Relaxed structures: Cmcm HfGe2(021) on R-3m NaTmS2(10-14)

2 cells of HfGe2(021) on 2 of NaTmS2(10-14), with [100] along [1-210]; the film is strained by +3.1% and −4.8% in the plane and +0.4% along its normal. The learned potential PET-MAD placed the film on the substrate, for up to three pairs of terminations. DFT then relaxed up to 6 Å on each side of the interface, with the rest of the substrate held and the rest of the film rigid, and the same atoms of each slab alone.

The interface (32 Ge, 16 Hf, 14 Na, 28 S and 14 Tm atoms), relaxed in r2SCAN+rVV10:
104
Lattice="3.896 0 0 0 15.8918 0 0 0 46.08" pbc="T T F"
S 1.951 6.443 7.029
S 1.951 14.389 7.029
S 1.949 2.208 7.24
Na 0.003 4.378 7.159
S 1.949 10.154 7.24
Na 0.003 12.323 7.159
Tm 0.001 0.276 7.328
Tm 0.001 8.222 7.328
S 0 0.431 9.976
Tm 1.948 2.361 9.975
Na 1.947 6.289 9.969
S 0 8.377 9.976
Tm 1.948 10.307 9.975
Na 1.947 14.235 9.969
S 3.895 4.237 10.067
S 3.895 12.183 10.067
S 1.948 2.413 12.743
S 1.948 10.359 12.743
Na 0 0.305 12.827
Tm 0 4.278 12.827
Na 0 8.251 12.827
Tm 0 12.224 12.827
S 1.948 6.143 12.91
S 1.948 14.089 12.91
S 0 4.323 15.524
S 0 12.269 15.524
Na 1.948 2.215 15.608
Tm 1.948 6.188 15.608
Na 1.948 10.161 15.608
Tm 1.948 14.134 15.608
S 0 0.107 15.691
S 0 8.053 15.691
S 1.948 6.233 18.306
S 1.948 14.179 18.306
Tm 0 0.152 18.389
Na 0 4.125 18.389
Tm 0 8.098 18.389
Na 0 12.071 18.389
S 1.948 2.018 18.473
S 1.948 9.963 18.473
S 0.004 0.251 21.076
S 0.002 8.095 21.077
Tm 1.953 2.111 21.215
Na 1.952 6.006 21.185
Tm 1.95 9.999 21.184
S 0.002 11.84 21.203
Na 1.95 13.982 21.185
S 0.005 3.98 21.565
Na 0.002 7.891 23.803
S 1.95 10.029 23.846
S 1.958 1.973 23.871
Tm 0.003 11.946 23.879
Na 0.007 15.734 23.894
S 1.951 13.712 23.991
Tm 0.012 3.796 24.354
S 1.961 5.766 24.66
Ge 1.974 0.192 26.588
Ge 1.971 3.029 26.614
Ge 0.025 8.192 26.636
Ge 0.024 11.626 26.893
Hf 1.971 6.317 27.207
Hf 0.026 14.358 27.653
Hf 0.026 1.677 28.02
Hf 1.973 9.676 27.999
Ge 0.025 4.468 28.31
Ge 1.973 12.406 28.388
Ge 0.025 7.626 29.009
Ge 1.974 15.682 29.057
Ge 1.974 2.215 29.833
Ge 0.026 10.077 29.841
Ge 1.974 5.291 30.072
Ge 0.026 13.244 30.248
Hf 0.026 0.042 30.999
Hf 1.973 7.965 30.968
Hf 0.026 3.495 31.208
Hf 1.974 11.417 31.222
Ge 0.027 6.136 31.93
Ge 1.975 14.082 31.93
Ge 1.973 1.377 32.329
Ge 0.025 9.323 32.329
Ge 1.974 3.721 33.202
Ge 0.026 11.667 33.202
Ge 1.971 6.906 33.597
Ge 0.023 14.852 33.597
Hf 0.023 1.655 34.264
Hf 1.971 9.601 34.264
Hf 0.023 5.075 34.548
Hf 1.971 13.021 34.548
Ge 0.03 7.761 35.257
Ge 1.978 15.707 35.257
Ge 1.97 2.901 35.733
Ge 0.022 10.847 35.733
Ge 1.972 5.295 36.512
Ge 0.024 13.241 36.512
Ge 0.028 0.682 37.122
Ge 1.976 8.628 37.122
Hf 0.021 3.397 37.625
Hf 1.969 11.343 37.625
Hf 0.025 6.697 37.862
Hf 1.973 14.643 37.862
Ge 1.978 1.421 38.715
Ge 0.03 9.367 38.715
Ge 1.975 5.05 39.012
Ge 0.027 12.996 39.012

The strained slab of Cmcm HfGe2(021) alone (32 Ge and 16 Hf atoms), relaxed in r2SCAN+rVV10:
48
Lattice="3.896 0 0 0 15.8918 0 0 0 25.6" pbc="T T F"
Ge 1.981 0.134 6.607
Ge 0.033 8.081 6.607
Ge 1.981 3.746 6.819
Ge 0.034 11.691 6.819
Hf 1.981 6.406 7.688
Hf 0.033 14.352 7.688
Hf 0.033 1.747 7.95
Hf 1.981 9.693 7.95
Ge 0.034 4.476 8.404
Ge 1.982 12.422 8.404
Ge 0.033 7.774 9.071
Ge 1.981 15.72 9.071
Ge 1.981 2.237 9.814
Ge 0.033 10.184 9.814
Ge 1.981 5.317 10.285
Ge 0.033 13.263 10.285
Hf 0.033 0.067 11.012
Hf 1.981 8.013 11.011
Hf 0.033 3.475 11.276
Hf 1.981 11.421 11.276
Ge 0.034 6.159 11.969
Ge 1.982 14.105 11.969
Ge 1.98 1.4 12.367
Ge 0.033 9.346 12.367
Ge 1.982 3.744 13.24
Ge 0.034 11.69 13.24
Ge 1.978 6.928 13.635
Ge 0.03 14.874 13.635
Hf 0.03 1.678 14.302
Hf 1.978 9.624 14.302
Hf 0.03 5.097 14.586
Hf 1.978 13.043 14.586
Ge 0.037 7.784 15.295
Ge 1.985 15.73 15.295
Ge 1.977 2.923 15.772
Ge 0.029 10.869 15.772
Ge 1.979 5.317 16.55
Ge 0.032 13.263 16.55
Ge 0.035 0.705 17.16
Ge 1.983 8.651 17.16
Hf 0.028 3.42 17.664
Hf 1.976 11.366 17.664
Hf 0.032 6.719 17.901
Hf 1.98 14.665 17.901
Ge 1.985 1.444 18.753
Ge 0.037 9.39 18.753
Ge 1.982 5.072 19.05
Ge 0.034 13.018 19.05
